Relaxed structures from a DFT study of these cases:
- a Ga vacancy with added H near the interface of amorphous HfO2 on amorphous InGa3Zn2O8
- a Ga vacancy near the interface of amorphous HfO2 on amorphous InGa3Zn2O8

They can include metastable forms and reference structures, such as a clean host or a free molecule. Learned potentials proposed many of the starting structures, and made any amorphous part.

A periodic cell (Ga29Hf40In10O160Zn20, charge -1), relaxed in r2SCAN:
259
Lattice="11 0 0 0 11 0 0 0 25.96" pbc="T T T"
O 6.338 8.388 0.02
Ga 0.877 4.824 0.258
O 0.661 1.34 0.362
Ga 1.868 9.35 0.601
O 4.378 0.005 0.679
O 4.568 5.752 0.753
O 0.522 8.111 0.86
O 3.517 8.475 0.932
Zn 4.863 1.909 0.992
O 10.332 5.852 0.99
In 9.744 2.463 1.093
O 7.77 9.966 1.317
Zn 7.362 0.857 1.742
O 1.897 5.559 1.696
O 7.245 5.88 1.718
Zn 7.157 8 1.796
In 9.852 9.815 1.849
O 1.119 10.411 1.956
Ga 1.467 1.34 2.087
O 3.224 2.06 2.128
Zn 5.791 4.582 2.092
Ga 4.577 9.819 2.122
O 6.322 2.649 2.177
O 0.661 3.119 2.304
Ga 0.593 6.832 2.302
O 9.085 7.8 2.394
O 9.417 0.883 2.472
In 3.561 6.786 2.508
O 9.017 3.782 2.616
Zn 2.692 3.868 2.65
Ga 8.96 5.687 2.566
O 5.324 8.143 2.862
O 5.88 0.094 3.009
O 1.814 7.946 3.127
O 4.301 4.862 3.346
O 3.433 10.277 3.5
O 10.693 5.861 3.606
Zn 4.219 1.119 3.672
Zn 7.649 2.933 3.692
Ga 0.176 4.093 3.837
Ga 1.594 9.754 3.751
O 1.251 0.898 4.014
O 10.374 9.686 3.984
O 8.235 6.118 4.305
In 10.17 0.828 4.534
Ga 6.854 10.813 4.543
O 1.946 4.112 4.6
In 9.151 7.993 4.594
Ga 5.617 8.035 4.696
O 7.23 9.046 4.72
O 3.518 6.808 4.79
O 8.109 1.167 4.907
O 3.95 2.327 5.084
O 10.346 3.039 5.083
Ga 3.559 4.961 5.136
O 6.82 3.632 5.248
Ga 7.316 5.326 5.649
O 1.641 9.304 5.561
In 2.047 1.855 5.727
O 5.988 6.603 5.727
Ga 2.84 8.027 5.945
O 5.931 0.528 5.968
O 4.618 8.86 6.166
Zn 5.282 2.969 6.306
O 10.885 0.377 6.497
O 9.757 7.906 6.57
Zn 0.043 9.335 6.691
Ga 7.607 1.429 6.779
O 4.199 4.561 6.826
Ga 10.472 3.551 6.864
Ga 4.689 10.574 6.936
O 3.029 0.374 7.042
O 1.138 2.844 7.278
O 7.863 5.476 7.386
Zn 5.926 7.489 7.395
O 2.18 7.327 7.482
O 9.125 2.478 7.59
O 10.446 5.204 7.587
O 8.359 10.882 7.578
O 6.519 2.512 7.835
Ga 9.126 6.792 8.011
Ga 9.976 0.743 8.065
Zn 0.966 6.019 8.277
O 7.482 8.102 8.403
Ga 2.197 10.625 8.518
O 5.642 10.668 8.508
O 0.544 9.838 8.58
Ga 4.339 4.749 8.741
O 4.783 6.896 8.834
Zn 2.091 2.683 8.857
Ga 7.366 9.922 8.91
In 7.784 3.998 8.984
O 3.498 9.381 8.986
O 4.021 2.905 9.139
Ga 3.079 7.516 9.096
Zn 5.57 1.582 9.225
O 2.581 5.421 9.346
O 10.572 7.272 9.263
O 5.949 4.791 9.66
O 2.334 0.84 9.831
O 10.339 1.023 9.792
O 8.387 5.949 9.885
Ga 0.308 8.819 10.121
O 7.753 0.278 10.171
In 6.49 6.866 10.184
Ga 4.597 10.04 10.352
O 1.907 7.758 10.459
O 6.256 9.125 10.586
O 1.516 3.145 10.655
O 8.506 3.127 10.751
O 9.243 8.82 10.847
O 5.005 0.793 10.92
Zn 0.862 1.224 10.999
Ga 9.049 1.393 11.117
Ga 1.998 4.87 11.106
In 3.55 2.29 11.248
In 9.729 6.687 11.226
O 3.664 4.318 11.743
Ga 7.137 10.497 11.736
O 0.584 5.778 11.851
O 0.737 9.406 11.851
O 3.776 9.349 11.951
O 8.833 9.529 12.083
O 6.017 6.708 12.197
Ga 2.237 8.277 12.272
O 10.588 1.124 12.452
Zn 7.91 3.497 12.547
O 7.759 1.16 12.647
Ga 4.886 5.303 12.69
O 2.57 1.21 12.765
O 3.322 6.762 12.799
Zn 5.335 8.351 13.001
Zn 10.458 10.187 13.043
O 6.16 3.931 13.102
O 5.95 10.273 13.145
O 9.609 6.808 13.256
Zn 3.785 10.773 13.282
O 1.038 3.608 13.452
O 9.29 4.154 13.748
Hf 0.018 5.285 13.784
Hf 1.019 1.794 13.991
O 1.89 8.302 14.21
Hf 6.762 0.703 14.459
O 4.402 5.114 14.585
Zn 8.399 6.574 14.72
Hf 3.325 6.824 14.834
O 4.99 1.847 14.927
O 5.072 7.924 14.905
O 0.23 10.645 14.882
O 3.094 10.47 15.044
Hf 5.812 3.756 15.143
O 8.291 10.639 15.102
O 10.338 2.132 15.201
O 1.559 5.695 15.166
O 7.538 2.454 15.278
O 2.227 1.989 15.688
O 7.3 5.13 15.651
O 10.022 5.633 15.686
O 5.657 10.495 15.734
Hf 9.091 3.726 15.792
Hf 1.58 9.389 15.921
Hf 9.705 0.477 16.076
O 7.968 7.844 16.079
Hf 4.077 0.672 16.369
Hf 6.182 8.713 16.515
O 2.773 7.742 16.667
O 0.011 7.937 16.654
Hf 0.617 6.032 16.938
O 10.976 3.812 17.035
O 5.458 3.912 17.16
Hf 1.797 2.948 17.354
O 5.462 7.01 17.519
O 10.351 10.2 17.502
O 2.533 10.472 17.52
O 5.74 1.059 17.711
O 8.43 4.106 17.712
Hf 9.2 8.355 17.693
O 9.372 1.623 17.792
Hf 6.841 5.47 17.816
O 2.185 4.882 17.93
O 7.619 9.653 17.885
O 3.445 1.976 18.06
O 5.085 9.446 18.209
Hf 3.728 7.924 18.48
O 0.897 1.669 18.593
O 8.257 6.748 18.631
O 10.746 5.656 18.839
Hf 5.292 2.746 18.854
Hf 10.011 3.504 18.875
O 1.693 7.509 19.053
Hf 10.085 0.313 19.199
Hf 6.42 10.832 19.223
Hf 2.667 0.415 19.383
O 10.138 8.334 19.542
O 6.191 4.627 19.553
O 3.853 6.297 19.666
O 6.934 1.984 19.822
Hf 1.762 5.587 19.89
O 4.589 0.861 20.084
O 3.197 9.391 20.078
O 0.809 10.642 20.082
O 8.393 10.719 20.126
O 0.768 3.82 20.236
O 8.899 4.439 20.279
O 9.869 1.983 20.425
Hf 9.461 6.44 20.404
O 4.192 3.389 20.48
Hf 0.965 8.683 20.564
O 6.154 9.736 21.017
O 2.308 1.571 21.159
Hf 4.733 5.257 21.237
Hf 7.548 3.258 21.254
O 0.399 6.697 21.268
O 8.056 7.65 21.29
Hf 0.519 2.293 21.533
O 2.639 5.533 21.737
Hf 8.127 9.593 21.815
Hf 4.366 9.023 21.879
O 10.302 9.437 21.942
Hf 4.187 1.961 22.019
O 5.288 7.16 22.006
O 6.625 4.878 22.064
O 2.307 8.363 22.171
O 6.198 2.124 22.513
O 9.14 5.705 22.451
O 4.174 10.93 22.549
O 8.68 2.835 22.915
O 4.224 3.956 22.944
Hf 7.263 6.66 22.941
O 0.465 3.494 23.114
Hf 1.647 6.689 23.094
O 0.44 0.927 23.245
O 7.263 8.668 23.519
O 8.703 10.75 23.487
Hf 10.688 10.13 23.748
Hf 9.643 4.393 23.876
O 0.358 8.173 23.97
O 4.331 8.909 24.021
O 3.18 1.698 24.055
Hf 7.127 2.189 24.387
O 3.141 6.353 24.414
O 0.34 5.77 24.546
O 5.829 5.962 24.485
Hf 3.947 10.844 24.586
O 6.106 0.298 24.666
Hf 1.281 2.198 24.657
O 8.539 6.515 24.729
Hf 4.164 4.482 24.82
O 1.971 10.257 24.983
O 8.049 3.906 25.086
Hf 7.537 9.957 25.154
O 5.462 3.004 25.409
Hf 10.229 7.344 25.409
Hf 4.682 7.456 25.378
O 10.68 3.501 25.524
O 2.345 3.828 25.502
O 9.632 9.398 25.495
Zn 7.236 5.479 25.824
O 8.232 1.279 25.886

A periodic cell (Ga29Hf40In10O160Zn20, charge +2, net moment 1 μB), relaxed in r2SCAN:
259
Lattice="11 0 0 0 11 0 0 0 25.96" pbc="T T T"
O 6.386 8.397 0.022
Ga 0.916 4.827 0.269
O 0.718 1.341 0.365
Ga 1.939 9.363 0.605
O 4.447 0.007 0.688
O 4.639 5.752 0.721
O 0.55 8.166 0.94
O 3.581 8.479 0.942
Zn 4.94 1.907 0.984
O 10.399 5.859 1.004
In 9.798 2.47 1.087
O 7.851 9.967 1.315
O 1.968 5.621 1.675
O 7.323 5.88 1.707
Zn 7.45 0.855 1.759
Zn 7.201 8.016 1.79
In 9.939 9.818 1.845
Zn 5.874 4.578 2.013
O 1.237 10.431 1.983
Ga 1.556 1.358 2.067
O 3.306 2.089 2.129
O 6.389 2.668 2.225
Ga 4.681 9.848 2.151
O 0.755 3.165 2.263
Ga 0.693 6.873 2.347
O 9.12 7.806 2.39
O 9.509 0.885 2.456
Zn 2.735 3.915 2.537
In 3.668 6.815 2.467
Ga 9.022 5.709 2.567
O 9.13 3.796 2.678
O 5.42 8.153 2.882
O 5.99 0.117 3.002
O 4.374 4.856 3.247
O 1.931 7.956 3.225
O 3.569 10.364 3.539
O 10.748 5.902 3.612
Zn 4.392 1.233 3.662
Zn 7.686 2.988 3.727
Ga 0.186 4.116 3.775
Ga 1.758 9.82 3.751
O 1.329 0.942 4.007
O 10.419 9.716 4.029
O 8.275 6.107 4.338
In 10.233 0.853 4.506
In 9.141 8.027 4.53
O 1.983 4.181 4.588
Ga 6.903 10.799 4.569
O 3.797 6.81 4.749
Ga 5.668 7.915 4.744
O 7.246 9.031 4.785
O 8.159 1.184 4.882
O 4.083 2.569 5.009
Ga 3.707 4.882 5.008
O 10.471 3.006 5.055
O 7.015 3.625 5.435
In 2.151 2.033 5.599
O 1.793 9.387 5.578
Ga 7.505 5.359 5.802
Ga 2.917 8.002 5.833
O 5.917 0.605 5.907
O 6.159 6.598 5.934
O 4.672 8.861 6.176
Zn 5.32 3.064 6.385
O 10.918 0.478 6.531
O 9.854 7.984 6.461
Zn 0.073 9.454 6.476
Ga 7.622 1.601 6.689
Ga 10.552 3.526 6.816
O 4.016 4.59 6.864
Ga 4.684 10.614 6.858
O 3.069 0.539 6.957
O 1.345 3.038 7.243
O 10.935 5.249 7.245
O 2.243 7.119 7.266
Zn 1.867 5.172 7.386
O 8.296 0.01 7.54
O 8.295 5.467 7.498
Zn 5.851 7.621 7.508
O 9.2 2.557 7.606
Ga 9.766 6.63 7.682
O 6.543 2.562 7.871
Ga 9.934 0.756 8.076
Ga 2.116 10.655 8.281
O 0.5 9.794 8.45
O 5.553 10.72 8.481
O 7.261 8.22 8.673
Zn 2.208 2.547 8.846
Ga 4.441 4.811 8.814
O 3.351 9.348 8.782
Ga 7.282 10.041 8.787
O 4.745 6.868 8.902
Ga 3.01 7.425 8.929
In 7.882 4.006 9.049
Zn 5.475 1.58 9.157
O 2.629 5.346 9.247
O 4.079 2.955 9.259
O 10.243 7.335 9.323
O 6.077 4.879 9.593
O 2.281 0.746 9.737
O 10.221 0.923 9.829
Ga 0.427 8.647 9.857
In 6.542 6.96 10.301
O 7.696 10.967 10.308
O 1.921 7.68 10.359
Ga 4.065 10.049 10.376
O 1.517 3.123 10.609
O 8.31 2.903 10.744
O 8.28 5.605 10.667
O 4.895 0.781 10.905
Zn 0.791 1.256 10.944
Ga 1.952 4.89 10.948
O 5.597 9.124 10.968
Ga 8.887 1.225 11.204
In 9.829 6.776 11.318
In 3.552 2.405 11.363
O 8.33 8.42 11.498
O 0.124 8.745 11.738
Ga 6.423 10.758 11.658
O 3.576 4.453 11.777
O 2.938 9.719 11.813
O 0.718 5.843 11.926
Zn 7.803 4.19 12.12
O 6.067 6.692 12.3
Ga 1.995 8.187 12.277
O 10.497 0.893 12.418
O 8.34 9.294 12.486
O 7.544 0.975 12.637
Ga 4.856 5.377 12.72
O 2.442 1.334 12.756
O 3.45 7.067 12.815
Zn 5.266 8.375 12.934
O 6.122 3.971 13.05
Zn 10.298 10.002 13.003
O 5.478 10.441 13.289
Zn 3.522 10.766 13.305
O 9.569 6.614 13.366
O 0.814 3.485 13.485
O 9.224 4.298 13.594
Hf 0.165 5.271 13.831
Hf 0.882 1.651 14.026
O 1.695 8.267 14.238
Hf 6.651 0.76 14.454
O 4.393 5.246 14.598
Zn 8.357 6.577 14.801
O 0.076 10.602 14.827
O 4.879 1.918 14.94
Hf 3.326 6.97 14.865
O 5.079 8.082 14.937
O 10.146 2.091 15.142
Hf 5.76 3.793 15.1
O 2.879 10.495 15.072
O 7.455 2.488 15.244
O 1.632 5.679 15.197
O 8.095 10.621 15.157
O 7.295 5.122 15.648
O 2.078 1.97 15.72
O 10.05 5.548 15.66
Hf 9.02 3.726 15.813
O 5.521 10.557 15.871
Hf 1.404 9.386 16.021
Hf 9.566 0.434 16.081
O 7.959 7.832 16.134
Hf 3.867 0.738 16.335
Hf 6.189 8.703 16.581
O 2.75 7.828 16.676
O 10.963 7.861 16.675
O 10.934 3.758 17.037
Hf 0.594 5.965 16.966
O 5.47 3.883 17.142
Hf 1.746 2.945 17.413
O 10.465 10.188 17.428
O 5.442 6.975 17.465
O 5.627 0.914 17.627
O 2.503 10.475 17.554
O 8.408 4.071 17.7
Hf 9.207 8.333 17.743
O 9.332 1.568 17.791
Hf 6.82 5.461 17.821
O 2.16 4.875 17.942
O 7.69 9.716 17.873
O 3.421 1.988 18.06
O 5.178 9.34 18.327
Hf 3.719 7.91 18.508
O 0.862 1.651 18.63
O 8.242 6.736 18.642
O 10.726 5.641 18.84
Hf 5.279 2.75 18.851
Hf 9.99 3.467 18.899
O 1.693 7.501 19.071
Hf 10.104 0.277 19.186
Hf 6.446 10.793 19.29
Hf 2.677 0.393 19.414
O 6.169 4.609 19.532
O 10.145 8.352 19.556
O 6.936 1.966 19.737
O 3.854 6.275 19.659
Hf 1.761 5.579 19.919
O 4.63 0.848 20.03
O 3.202 9.391 20.085
O 0.815 10.639 20.116
O 0.757 3.801 20.22
O 8.419 10.71 20.157
O 8.881 4.425 20.268
O 9.864 1.951 20.42
Hf 9.47 6.42 20.426
O 4.218 3.376 20.476
Hf 0.983 8.675 20.598
O 6.191 9.744 21.051
O 2.341 1.577 21.152
Hf 4.754 5.258 21.246
Hf 7.552 3.217 21.252
O 0.415 6.684 21.276
O 8.079 7.646 21.287
Hf 0.531 2.257 21.529
O 2.659 5.513 21.743
Hf 8.185 9.582 21.85
Hf 4.39 9.019 21.896
Hf 4.207 1.974 22.044
O 6.659 4.864 22.037
O 5.31 7.154 21.997
O 10.348 9.392 21.981
O 2.342 8.347 22.174
O 9.166 5.693 22.439
O 6.226 2.106 22.494
O 4.197 10.94 22.54
O 8.704 2.83 22.901
O 4.267 3.958 22.944
Hf 7.299 6.651 22.938
O 0.497 3.478 23.096
Hf 1.687 6.676 23.117
O 0.492 0.917 23.247
O 7.303 8.66 23.527
O 8.763 10.746 23.505
Hf 10.755 10.118 23.775
Hf 9.69 4.388 23.865
O 0.451 8.174 24.028
O 4.373 8.922 24.017
O 3.234 1.715 24.058
Hf 7.179 2.191 24.387
O 3.193 6.35 24.412
O 0.377 5.762 24.547
O 5.886 5.97 24.468
Hf 4.009 10.859 24.591
O 6.162 0.302 24.661
Hf 1.325 2.202 24.653
O 8.608 6.536 24.717
Hf 4.208 4.485 24.829
O 2.032 10.273 24.994
O 8.099 3.917 25.074
Hf 7.594 9.955 25.161
O 5.521 3.013 25.42
Hf 10.286 7.34 25.44
Hf 4.742 7.465 25.361
O 10.725 3.499 25.517
O 2.391 3.833 25.52
O 9.693 9.395 25.502
Zn 7.305 5.505 25.804
O 8.274 1.306 25.9

A periodic cell (Ga29Hf40In10O160Zn20, charge +1, net moment 2 μB), relaxed in r2SCAN:
259
Lattice="11 0 0 0 11 0 0 0 25.96" pbc="T T T"
O 6.379 8.386 0.023
Ga 0.917 4.826 0.252
O 0.725 1.34 0.369
Ga 1.938 9.36 0.607
O 4.454 0.004 0.692
O 4.639 5.749 0.724
O 0.534 8.176 0.944
O 3.58 8.473 0.94
Zn 4.941 1.904 0.98
O 10.401 5.86 1
In 9.806 2.466 1.091
O 7.851 9.959 1.311
O 1.967 5.617 1.664
O 7.323 5.872 1.707
Zn 7.454 0.848 1.757
Zn 7.198 8.009 1.789
In 9.936 9.806 1.849
Zn 5.868 4.574 2.005
O 1.245 10.429 1.989
Ga 1.563 1.355 2.071
O 3.312 2.089 2.135
O 6.381 2.666 2.236
Ga 4.69 9.851 2.156
O 0.753 3.157 2.269
Ga 0.693 6.867 2.338
O 9.11 7.795 2.401
O 9.513 0.877 2.457
Zn 2.732 3.916 2.534
In 3.671 6.811 2.467
Ga 9.021 5.705 2.573
O 9.127 3.791 2.68
O 5.422 8.153 2.886
O 6.002 0.115 3.008
O 4.373 4.854 3.247
O 1.935 7.95 3.213
O 3.58 10.37 3.543
O 10.751 5.898 3.608
Zn 4.414 1.248 3.67
Zn 7.682 2.988 3.735
Ga 0.188 4.112 3.78
Ga 1.774 9.815 3.75
O 1.333 0.938 4.011
O 10.407 9.709 4.032
O 8.281 6.09 4.352
In 10.235 0.849 4.51
In 9.135 8.018 4.541
O 1.987 4.176 4.582
Ga 6.909 10.802 4.584
O 3.802 6.804 4.752
Ga 5.669 7.911 4.752
O 7.245 9.03 4.79
O 8.163 1.189 4.886
O 4.093 2.585 5.021
Ga 3.714 4.868 5.014
O 10.474 3.007 5.064
O 7.024 3.616 5.455
In 2.156 2.033 5.601
O 1.792 9.371 5.568
Ga 7.514 5.353 5.827
Ga 2.924 7.994 5.843
O 5.911 0.615 5.905
O 6.169 6.598 5.943
O 4.674 8.861 6.176
Zn 5.32 3.066 6.422
O 10.918 0.474 6.527
O 9.858 7.971 6.465
Zn 0.071 9.449 6.468
Ga 7.642 1.63 6.7
Ga 10.561 3.525 6.828
O 3.064 0.53 6.94
O 4.02 4.596 6.873
Ga 4.685 10.616 6.859
O 1.355 3.037 7.247
O 10.939 5.25 7.256
O 2.247 7.114 7.273
Zn 1.872 5.167 7.412
O 8.296 0.015 7.532
O 8.3 5.464 7.524
Zn 5.851 7.618 7.519
O 9.217 2.552 7.618
Ga 9.771 6.631 7.71
O 6.561 2.574 7.892
Ga 9.939 0.747 8.083
Ga 2.12 10.646 8.273
O 0.505 9.787 8.428
O 5.547 10.729 8.479
O 7.263 8.235 8.666
Ga 4.441 4.813 8.847
O 3.361 9.344 8.77
Ga 7.279 10.055 8.79
Zn 2.218 2.542 8.857
O 4.746 6.868 8.912
Ga 3.012 7.422 8.938
In 7.898 4.035 9.118
Zn 5.511 1.585 9.185
O 4.093 2.952 9.256
O 2.627 5.34 9.266
O 10.226 7.346 9.345
O 6.082 4.894 9.613
O 2.289 0.733 9.727
O 10.234 0.894 9.837
Ga 0.421 8.655 9.849
O 7.664 0.049 10.277
In 6.559 6.978 10.32
O 1.914 7.687 10.349
Ga 4.081 10.06 10.361
O 1.526 3.108 10.613
O 8.289 5.639 10.719
O 8.377 2.935 10.788
O 4.899 0.79 10.913
O 5.616 9.137 10.947
Zn 0.81 1.225 10.961
Ga 1.93 4.88 10.978
Ga 8.907 1.236 11.223
In 3.562 2.41 11.376
In 9.818 6.842 11.385
O 8.326 8.49 11.421
O 0.154 8.82 11.71
Ga 6.439 10.756 11.665
O 3.588 4.458 11.759
O 2.976 9.708 11.807
O 0.693 5.844 11.918
Zn 7.896 4.17 12.24
O 6.064 6.714 12.313
Ga 1.992 8.197 12.263
O 10.496 0.894 12.431
O 8.308 9.37 12.403
O 7.543 0.987 12.643
O 2.427 1.325 12.736
Ga 4.871 5.375 12.71
O 3.443 7.065 12.794
Zn 5.231 8.384 12.933
O 6.124 3.966 13.044
Zn 10.3 9.973 13.043
O 5.477 10.435 13.286
Zn 3.512 10.774 13.302
O 9.744 6.951 13.433
O 0.83 3.537 13.483
O 9.198 4.298 13.722
Hf 0.03 5.324 13.833
Hf 0.863 1.725 14.006
O 1.725 8.297 14.224
Hf 6.647 0.758 14.455
O 4.371 5.233 14.579
Zn 8.409 6.567 14.74
Hf 3.293 6.95 14.843
O 0.062 10.567 14.844
O 4.869 1.911 14.929
O 5.055 8.075 14.937
Hf 5.752 3.8 15.092
O 2.895 10.499 15.074
O 10.155 2.055 15.164
O 1.585 5.705 15.172
O 8.087 10.608 15.15
O 7.431 2.474 15.259
O 7.258 5.141 15.635
O 2.081 1.976 15.712
Hf 9.018 3.72 15.718
O 10.023 5.591 15.725
O 5.516 10.545 15.868
Hf 1.411 9.384 16
Hf 9.559 0.41 16.088
O 7.95 7.798 16.133
Hf 3.867 0.745 16.329
Hf 6.185 8.677 16.562
O 2.744 7.804 16.67
O 10.976 7.881 16.685
O 10.935 3.75 17.018
Hf 0.6 5.98 16.953
O 5.451 3.882 17.136
Hf 1.737 2.94 17.406
O 5.438 6.971 17.468
O 10.441 10.179 17.452
O 5.637 0.92 17.619
O 2.501 10.466 17.552
O 8.402 4.071 17.671
Hf 9.2 8.318 17.726
O 9.325 1.553 17.803
Hf 6.835 5.449 17.789
O 2.163 4.865 17.938
O 7.681 9.703 17.864
O 3.415 1.98 18.06
O 5.168 9.338 18.313
Hf 3.719 7.901 18.491
O 0.861 1.639 18.633
O 8.237 6.729 18.649
Hf 5.277 2.743 18.835
O 10.728 5.634 18.838
Hf 9.96 3.461 18.853
O 1.692 7.491 19.067
Hf 10.096 0.271 19.192
Hf 6.437 10.783 19.266
Hf 2.67 0.386 19.404
O 6.17 4.596 19.521
O 10.141 8.335 19.555
O 6.931 1.956 19.735
O 3.854 6.271 19.653
Hf 1.756 5.566 19.906
O 4.621 0.839 20.034
O 3.2 9.381 20.082
O 0.812 10.63 20.123
O 0.756 3.794 20.215
O 8.406 10.698 20.153
O 8.878 4.417 20.259
O 9.848 1.953 20.417
Hf 9.467 6.41 20.41
O 4.212 3.366 20.466
Hf 0.977 8.663 20.583
O 6.181 9.73 21.038
O 2.335 1.567 21.155
Hf 7.555 3.207 21.235
Hf 4.757 5.247 21.222
O 0.412 6.676 21.277
O 8.075 7.636 21.288
Hf 0.525 2.26 21.507
O 2.66 5.506 21.735
Hf 8.168 9.572 21.839
Hf 4.385 9.009 21.884
Hf 4.207 1.959 22.025
O 6.657 4.856 22.029
O 5.306 7.144 21.994
O 10.332 9.384 21.976
O 2.337 8.342 22.17
O 9.161 5.683 22.44
O 6.226 2.099 22.492
O 4.198 10.928 22.54
O 8.703 2.817 22.897
O 4.266 3.946 22.934
Hf 7.292 6.64 22.929
O 0.495 3.466 23.092
Hf 1.686 6.67 23.1
O 0.482 0.909 23.247
O 7.285 8.653 23.522
O 8.747 10.74 23.5
Hf 10.739 10.112 23.761
Hf 9.691 4.374 23.851
O 0.452 8.173 24.025
O 4.369 8.913 24.015
O 3.234 1.706 24.057
Hf 7.18 2.186 24.379
O 3.189 6.34 24.409
O 0.373 5.757 24.537
O 5.88 5.96 24.467
Hf 1.325 2.189 24.645
Hf 4.011 10.851 24.587
O 6.164 0.297 24.665
O 8.599 6.551 24.718
Hf 4.207 4.476 24.811
O 2.039 10.272 25
O 8.093 3.921 25.057
Hf 7.587 9.939 25.153
O 5.521 3.009 25.418
Hf 10.285 7.337 25.43
Hf 4.734 7.457 25.356
O 10.724 3.495 25.515
O 2.39 3.827 25.511
O 9.684 9.389 25.493
Zn 7.306 5.505 25.8
O 8.274 1.316 25.907
